Relaxed structures: Imma MgB7(001) on Pmc21 AlGaN2(010) [wurtzite (10-10)]

1 cell of MgB7(001) on 4 of AlGaN2(010), with [100] along [10-1]; the film is strained by +4.8% and −1.6% in the plane and −0.5% along its normal. The learned potential PET-MAD placed the film on the substrate, for up to three pairs of terminations. DFT then relaxed up to 6 Å on each side of the interface, with the rest of the substrate held and the rest of the film rigid, and the same atoms of each slab alone.

The interface (32 Al, 112 B, 32 Ga, 16 Mg and 64 N atoms), relaxed in r2SCAN+rVV10:
256
Lattice="3.1415 5.0877 0 -9.4244 5.0877 0 0 0 50.4" pbc="T T F"
N -3.141 1.965 6.798
N 0 1.965 6.798
N -6.283 7.053 6.798
N -3.141 7.053 6.798
Ga 0 0.17 7.011
Ga -6.283 5.258 7.011
Ga -3.142 5.258 7.011
Ga 0 5.258 7.011
Al -1.57 2.531 7.56
Al -7.852 7.619 7.56
Al -4.711 7.619 7.56
Al -1.57 7.619 7.56
N -7.853 4.422 7.667
N -4.712 4.422 7.667
N -1.57 4.422 7.667
N 1.571 4.422 7.667
N -1.571 1.895 9.402
N -7.854 6.983 9.402
N -4.713 6.983 9.402
N -1.571 6.983 9.402
Al -7.854 5.1 9.486
Al -4.712 5.1 9.486
Al -1.571 5.1 9.486
Al 1.571 5.1 9.486
Ga -3.142 2.53 10.329
Ga 0 2.53 10.329
N -6.283 4.499 10.311
N -3.142 4.499 10.311
N 0 4.499 10.311
Ga -6.283 7.618 10.329
Ga -3.142 7.618 10.329
N -6.283 9.587 10.311
Ga 0 0.002 12.169
N -3.142 1.963 12.198
N 0 1.963 12.198
Ga -6.283 5.09 12.169
Ga -3.142 5.09 12.169
Ga 0 5.09 12.169
N -6.283 7.051 12.198
N -3.142 7.051 12.198
Al -4.712 2.544 13.07
Al -1.571 2.544 13.07
Al 1.571 2.544 13.07
N -7.854 4.433 13.108
N -4.712 4.433 13.108
N -1.571 4.433 13.108
N 1.571 4.433 13.108
Al -4.712 7.632 13.07
N -1.571 1.889 14.835
N -7.854 6.977 14.835
N -4.712 6.976 14.835
N -1.571 6.976 14.835
Al -7.854 5.088 14.873
Al -4.712 5.088 14.873
Al -1.571 5.088 14.873
Al 1.571 5.088 14.873
N -6.283 4.507 15.745
N -3.142 4.507 15.745
N 0 4.507 15.745
N -6.283 9.595 15.745
Ga -3.142 2.546 15.774
Ga 0 2.546 15.774
Ga -6.283 7.634 15.774
Ga -3.141 7.634 15.774
Ga 0 0.002 17.604
N -3.142 1.963 17.633
N 0 1.963 17.633
Ga -6.283 5.09 17.604
Ga -3.142 5.09 17.604
Ga 0 5.09 17.604
N -6.283 7.051 17.633
N -3.142 7.051 17.633
Al -4.712 2.544 18.505
Al -1.571 2.544 18.505
Al 1.571 2.544 18.505
N -7.854 4.433 18.543
N -4.712 4.433 18.543
N -1.571 4.433 18.543
N 1.571 4.433 18.543
Al -4.712 7.632 18.505
N -1.571 1.889 20.27
Al -7.854 5.088 20.308
Al -4.712 5.088 20.308
Al -1.571 5.088 20.308
Al 1.571 5.088 20.308
N -7.854 6.977 20.27
N -4.712 6.976 20.27
N -1.571 6.976 20.27
Ga -3.142 2.546 21.209
Ga 0 2.546 21.209
N -6.283 4.507 21.18
N -3.142 4.507 21.18
N 0 4.507 21.18
Ga -6.283 7.634 21.209
Ga -3.141 7.634 21.209
N -6.283 9.595 21.18
N 0.04 1.946 23.044
N -3.122 1.988 23.011
Ga 0.042 5.125 23.01
Ga 3.118 5.083 23.021
Ga -6.298 5.077 23.054
Ga -3.154 5.087 23.092
N -6.322 7.035 23.094
N -3.172 7.044 23.076
Al -1.534 2.589 23.823
Al -4.708 2.556 23.871
N -1.494 4.463 23.921
Al 1.552 2.537 24.035
N -7.907 4.385 23.958
N 1.572 4.435 24.033
Al -4.749 7.558 24.001
N -4.753 4.433 24.058
N -1.543 1.961 25.527
N -1.396 6.984 25.557
Al -8.003 5.054 25.657
Al -1.366 5.12 25.721
Al 1.596 5.203 25.761
N -4.838 6.834 25.767
N -7.933 6.99 25.871
Al -5.011 4.923 25.964
Ga -3.046 2.877 26.367
Ga -3.057 6.877 26.553
N -6.685 4.367 26.728
Ga -0.196 2.708 26.794
N -6.327 9.719 26.82
N 0.175 4.702 26.895
Ga -6.271 7.68 26.883
N -4.02 4.154 27.408
Mg -7.694 5.666 27.969
B -6.589 3.774 28.164
B 2.588 5.204 28.203
B -1.308 1.777 28.35
B 0.805 5.265 28.252
B -4.897 3.729 28.496
Mg -2.376 4.787 28.503
B -2.745 7.32 28.477
B -5.95 6.753 28.987
B -7.534 7.52 29.072
B 0.223 1.551 29.296
B 1.804 4.088 29.3
B -5.901 5.011 29.327
B -4.37 7.587 29.257
B -2.826 1.571 29.428
B -4.449 2.417 29.553
B -7.521 4.191 29.867
B -6.016 10.009 29.874
B -1.226 2.349 30.004
B 0.353 4.928 29.962
B -4.523 4.172 30.12
B -2.937 6.737 30.069
B -1.02 3.976 30.545
B -3.143 5.131 30.643
B -0.238 1.15 30.985
B -6.087 4.458 31.002
B 1.932 4.665 30.975
B -3.907 7.96 30.987
B -2.049 1.137 31.059
B -5.231 2.871 31.137
Mg -6.422 7.52 31.104
Mg -2.841 3.269 31.644
Mg -1.259 5.828 31.636
B -0.487 3.705 32.271
B -3.64 5.402 32.307
B 0.356 2.139 32.377
B 1.317 3.738 32.383
B -5.457 5.38 32.395
B -4.49 6.971 32.406
Mg -8.059 4.905 32.619
B -2.607 1.473 32.792
B -4.659 2.554 32.794
B -4.466 4.177 33.348
B 0.341 4.939 33.347
B -1.198 2.432 33.358
B -2.926 6.684 33.358
B -5.965 6.697 33.501
B -7.588 7.507 33.496
B -1.253 4.156 33.923
B -2.875 4.963 33.924
B 0.246 1.631 34.074
B 1.788 4.138 34.064
B -5.912 4.976 34.063
B -4.373 7.483 34.075
B -7.326 4.021 34.627
B -9.363 5.093 34.627
Mg -3.626 2.004 34.82
B -0.75 2.838 35.036
B 0.204 4.431 35.029
B -4.33 4.685 35.031
B -3.375 6.278 35.037
B 1.068 2.867 35.131
B -5.193 6.251 35.128
Mg -7.558 5.831 35.723
Mg -5.99 8.374 35.727
B -0.503 0.325 36.314
B -6.764 3.706 36.318
B -1.368 1.889 36.419
B -4.946 3.733 36.409
B 0.82 5.384 36.411
B -2.759 7.228 36.418
Mg -2.061 4.547 36.617
B -5.748 6.561 36.818
B -7.8 7.642 36.821
B 0.215 1.597 37.384
B 1.817 4.177 37.374
B -5.942 4.939 37.374
B -4.339 7.519 37.384
B -2.823 1.609 37.527
B -4.446 2.42 37.522
B -7.536 4.156 37.95
B -9.158 4.963 37.95
B -1.232 2.395 38.102
B -4.495 4.138 38.09
B 0.371 4.976 38.089
B -2.895 6.719 38.1
B -1.043 4.021 38.654
B -3.08 5.093 38.653
Mg -6.767 7.092 38.847
B -2.056 1.171 39.146
B -0.235 1.208 39.059
B -5.211 2.859 39.147
B -6.064 4.432 39.056
B 1.938 4.681 39.057
B -3.892 7.908 39.062
Mg -2.845 3.292 39.745
Mg -1.277 5.834 39.725
B -0.465 3.705 40.344
Mg -8.323 4.592 40.316
B -3.661 5.411 40.345
B 0.386 2.141 40.471
B 1.341 3.731 40.457
B -5.473 5.381 40.471
B -4.511 6.972 40.472
B -2.611 1.476 40.811
B -4.655 2.547 40.819
B -1.209 2.392 41.399
B -4.496 4.137 41.379
B 0.355 4.975 41.366
B -2.907 6.716 41.399
B -5.992 6.695 41.58
B -7.564 7.498 41.578
B -1.28 4.156 41.926
B -2.854 4.943 41.928
B 0.281 1.567 42.206
B 1.828 4.191 42.17
B -5.992 4.949 42.207
B -4.371 7.548 42.194
B -7.594 4.191 42.473
B -9.093 4.967 42.459
Mg -3.609 1.986 42.835
B -0.627 2.889 42.951
B 0.179 4.357 42.974
B -4.323 4.767 42.97
B -3.487 6.213 42.953
B 1.024 2.899 43.112
B -5.144 6.215 43.116
Mg -6.16 8.159 43.67

The strained slab of Imma MgB7(001) alone (112 B and 16 Mg atoms), relaxed in r2SCAN+rVV10:
128
Lattice="3.1415 5.0877 0 -9.4244 5.0877 0 0 0 30.24" pbc="T T F"
Mg -7.501 5.869 6.928
B -0.328 0.414 7.735
B -6.633 3.86 7.72
B -1.201 1.888 7.808
B -4.916 3.836 7.812
B 1.193 5.527 7.949
B -2.663 7.553 7.932
Mg -2.388 4.054 7.963
B -5.877 6.836 8.386
B -7.39 7.588 8.424
B -4.301 7.638 8.647
B 0.445 1.712 8.701
B 2.018 4.19 8.658
B -5.834 5.142 8.677
B -2.686 1.676 8.9
B -4.332 2.512 8.897
B -7.42 4.277 9.319
B -8.983 5.052 9.326
B -4.384 4.286 9.446
B 0.509 5.008 9.424
B -2.796 6.777 9.428
B -1.053 2.502 9.457
B -0.88 4.099 9.99
B -2.979 5.197 10
B -0.093 1.279 10.397
B -5.956 4.526 10.381
B 2.094 4.79 10.393
B -3.754 8.021 10.387
B -1.896 1.249 10.503
B -5.101 2.962 10.502
Mg -6.339 7.594 10.462
Mg -1.131 5.937 11.041
Mg -2.698 3.385 11.098
B -0.353 3.811 11.694
B -3.504 5.489 11.695
B 0.49 2.247 11.786
B 1.455 3.839 11.79
B -5.312 5.456 11.783
B -4.346 7.055 11.8
Mg -7.958 4.972 11.996
B -2.47 1.565 12.194
B -4.522 2.646 12.197
B -4.329 4.268 12.75
B 0.477 5.03 12.75
B -1.061 2.523 12.76
B -2.789 6.776 12.76
B -5.828 6.788 12.903
B -7.451 7.599 12.899
B -1.116 4.247 13.326
B -2.739 5.054 13.326
B 0.383 1.723 13.476
B 1.925 4.229 13.466
B -5.775 5.067 13.465
B -4.237 7.574 13.478
B -7.189 4.113 14.03
B -9.227 5.185 14.029
Mg -3.489 2.095 14.223
B -0.613 2.93 14.438
B 0.34 4.523 14.431
B -4.194 4.777 14.433
B -3.238 6.37 14.44
B 1.205 2.959 14.533
B -5.057 6.342 14.53
Mg -7.421 5.923 15.125
Mg -5.854 8.466 15.129
B -0.366 0.417 15.716
B -6.627 3.797 15.721
B -1.231 1.98 15.821
B -4.809 3.825 15.811
B 0.957 5.476 15.813
B -2.622 7.319 15.82
Mg -1.924 4.639 16.02
B -5.611 6.653 16.22
B -7.663 7.733 16.223
B 0.352 1.688 16.787
B 1.954 4.268 16.776
B -5.805 5.03 16.776
B -4.203 7.611 16.786
B -2.687 1.701 16.929
B -4.309 2.511 16.925
B -7.399 4.247 17.352
B -9.022 5.054 17.352
B -1.095 2.486 17.504
B -4.358 4.229 17.492
B 0.508 5.067 17.491
B -2.759 6.811 17.502
B -0.906 4.113 18.056
B -2.944 5.185 18.055
Mg -6.63 7.183 18.249
B -1.919 1.262 18.548
B -0.098 1.299 18.462
B -5.075 2.95 18.55
B -5.927 4.523 18.459
B 2.075 4.773 18.46
B -3.755 7.999 18.464
Mg -2.708 3.384 19.147
Mg -1.14 5.925 19.127
B -0.329 3.797 19.746
Mg -8.187 4.683 19.719
B -3.525 5.503 19.748
B 0.523 2.232 19.874
B 1.478 3.822 19.86
B -5.337 5.473 19.874
B -4.375 7.064 19.874
B -2.474 1.567 20.214
B -4.518 2.639 20.221
B -1.073 2.484 20.801
B -4.36 4.229 20.782
B 0.492 5.067 20.768
B -2.77 6.807 20.801
B -5.855 6.786 20.982
B -7.427 7.59 20.981
B -1.143 4.247 21.329
B -2.718 5.035 21.331
B 0.417 1.659 21.608
B 1.965 4.283 21.572
B -5.855 5.041 21.609
B -4.234 7.64 21.596
B -7.458 4.283 21.875
B -8.956 5.059 21.861
Mg -3.473 2.078 22.238
B -0.49 2.981 22.353
B 0.316 4.449 22.376
B -4.186 4.859 22.372
B -3.35 6.305 22.355
B 1.16 2.99 22.515
B -5.008 6.307 22.518
Mg -6.023 8.251 23.072
